Relaxed crystal structures

ThMnAl (Imma), relaxed in r2SCAN:
{"group": "Imma", "cell": {"a": 5.69, "b": 5.602, "c": 7.864}, "sites": [["Th", "4e", 0, 0.25, 0.6315], ["Mn", "4a", 0, 0, 0], ["Al", "4c", 0.25, 0.25, 0.25]]}

ThMn2Al3 (P6/mmm), relaxed in r2SCAN:
{"group": "P6/mmm", "cell": {"a": 5.418, "c": 4.286}, "sites": [["Th", "1a", 0, 0, 0], ["Mn", "2c", "1/3", "2/3", 0], ["Al", "3g", 0.5, 0, 0.5]]}

Hf2MnAl3 (R-3m), relaxed in r2SCAN:
{"group": "R-3m", "cell": {"a": 5.251, "c": 12.723}, "sites": [["Hf", "6c", 0, 0, 0.3734], ["Mn", "3a", 0, 0, 0], ["Al", "9d", 0.5, 0, 0.5]]}

Th2MnAl3 (P63/mmc), relaxed in r2SCAN:
{"group": "P6_3/mmc", "cell": {"a": 5.702, "c": 9.06}, "sites": [["Th", "4f", "1/3", "2/3", 0.0624], ["Mn", "2a", 0, 0, 0], ["Al", "6h", 0.8325, 0.665, 0.25]]}

PaMnAl (Imma), relaxed in r2SCAN:
{"group": "Imma", "cell": {"a": 5.261, "b": 5.49, "c": 7.519}, "sites": [["Pa", "4e", 0, 0.25, 0.6402], ["Mn", "4a", 0, 0, 0], ["Al", "4c", 0.25, 0.25, 0.25]]}

LuMnAl (Imma), relaxed in r2SCAN:
{"group": "Imma", "cell": {"a": 5.517, "b": 5.381, "c": 7.667}, "sites": [["Lu", "4e", 0, 0.25, 0.6265], ["Mn", "4a", 0, 0, 0], ["Al", "4c", 0.25, 0.25, 0.25]]}

TaMnAl (Imma), relaxed in r2SCAN:
{"group": "Imma", "cell": {"a": 5.12, "b": 4.92, "c": 7.118}, "sites": [["Ta", "4e", 0, 0.25, 0.6195], ["Mn", "4a", 0, 0, 0], ["Al", "4c", 0.25, 0.25, 0.25]]}

TaMnAl (Cmcm), relaxed in r2SCAN:
{"group": "Cmcm", "cell": {"a": 5.002, "b": 8.745, "c": 8.177}, "sites": [["Ta", "8f", 0, 0.3369, 0.0607], ["Mn", "8g", 0.2502, 0.0826, 0.25], ["Al", "4a", 0, 0, 0], ["Al", "4c", 0, 0.8215, 0.25]]}

TaMnAl (Cmcm), relaxed in r2SCAN:
{"group": "Cmcm", "cell": {"a": 5.134, "b": 8.663, "c": 8.09}, "sites": [["Ta", "8f", 0, 0.3398, 0.0648], ["Al", "8g", 0.2554, 0.0939, 0.25], ["Mn", "4a", 0, 0, 0], ["Mn", "4c", 0, 0.8396, 0.25]]}
